Relaxed crystal structures

Bi2Cu(SeO3)4 (P21/c), relaxed in r2SCAN:
{"group": "P2_1/c", "cell": {"a": 10.625, "b": 7.289, "c": 8.163, "beta": 110.78}, "sites": [["Bi", "4e", 0.4017, 0.1196, 0.2517], ["Cu", "2a", 0, 0, 0], ["Se", "4e", 0.1314, 0.1659, 0.3864], ["Se", "4e", 0.3096, 0.672, 0.3576], ["O", "4e", 0.0476, 0.1321, 0.8276], ["O", "4e", 0.1471, 0.1117, 0.1872], ["O", "4e", 0.2959, 0.2247, 0.4784], ["O", "4e", 0.3151, 0.6155, 0.5623], ["O", "4e", 0.408, 0.5158, 0.306], ["O", "4e", 0.42, 0.6441, 0.9172]]}
